Relaxed structures from a DFT study of the reaction RhCl(CO)2* → Rh(CO)2* + Cl* on Rh(111) precovered with 6.0 CH3 per nm²

They can include metastable forms and reference structures, such as a clean host or a free molecule. Learned potentials proposed many of the starting structures, and made any amorphous part.

A slab (C6H18Rh64), relaxed in rev-vdW-DF2 with the first 32 atoms held:
88
Lattice="10.7803 0 0 -5.3901 9.336 0 0 0 25" pbc="T T F"
Rh 0 1.556 6
Rh 2.695 1.556 6
Rh 5.39 1.556 6
Rh 8.085 1.556 6
Rh -1.347 3.89 6
Rh 1.347 3.89 6
Rh 4.043 3.89 6
Rh 6.738 3.89 6
Rh -2.695 6.224 6
Rh 0 6.224 6
Rh 2.695 6.224 6
Rh 5.39 6.224 6
Rh -4.043 8.558 6
Rh -1.348 8.558 6
Rh 1.348 8.558 6
Rh 4.043 8.558 6
Rh 1.347 0.778 8.2
Rh 4.043 0.778 8.2
Rh 6.738 0.778 8.2
Rh 9.433 0.778 8.2
Rh 0 3.112 8.2
Rh 2.695 3.112 8.2
Rh 5.39 3.112 8.2
Rh 8.085 3.112 8.2
Rh -1.347 5.446 8.2
Rh 1.347 5.446 8.2
Rh 4.043 5.446 8.2
Rh 6.738 5.446 8.2
Rh -2.695 7.78 8.2
Rh 0 7.78 8.2
Rh 2.695 7.78 8.2
Rh 5.39 7.78 8.2
Rh 6.731 2.345 10.349
Rh -1.36 7.001 10.348
Rh -1.344 2.341 10.367
Rh 1.338 2.332 10.353
Rh 4.034 2.333 10.352
Rh -2.697 4.681 10.382
Rh -0.006 4.666 10.393
Rh 2.687 4.676 10.352
Rh 5.387 4.684 10.388
Rh 1.344 6.998 10.369
Rh 4.05 7.004 10.381
Rh 6.73 7.003 10.4
Rh -2.705 9.33 10.398
Rh -0.003 9.327 10.391
Rh 2.704 9.329 10.363
Rh 5.39 9.325 10.38
Rh -0.043 1.556 12.513
Rh 2.707 1.555 12.536
Rh 5.396 1.561 12.514
Rh 8.052 1.597 12.492
Rh 4.034 3.89 12.537
Rh 6.721 3.882 12.511
Rh 2.676 6.209 12.495
Rh -1.364 3.864 12.643
Rh 1.325 3.895 12.561
Rh -2.702 6.244 12.565
Rh -0.018 6.227 12.569
Rh 5.387 6.197 12.646
Rh -4.111 8.598 12.626
Rh -1.352 8.566 12.57
Rh 1.348 8.587 12.576
Rh 3.987 8.562 12.601
C 2.692 3.129 14.209
C -1.339 7.037 14.225
C 2.834 8.567 14.388
H 1.691 8.624 14.491
H 2.704 2.099 14.642
H 1.781 3.636 14.626
H -0.432 6.529 14.65
H -1.332 8.077 14.648
C -4.398 9.186 14.624
C -1.442 3.682 14.723
H 3.57 3.658 14.651
C 5.508 5.802 14.7
H -2.224 6.518 14.67
H 0.587 0.872 14.772
H 8.573 0.126 14.93
H 5.778 4.756 14.919
H 3.109 7.648 14.929
H -1.375 2.627 15.03
H 8.39 4.104 15.09
H 4.523 6.017 15.145
H 6.266 6.465 15.139
H 5.689 8.477 15.093
H -3.41 9.138 15.111
H -0.595 4.239 15.152
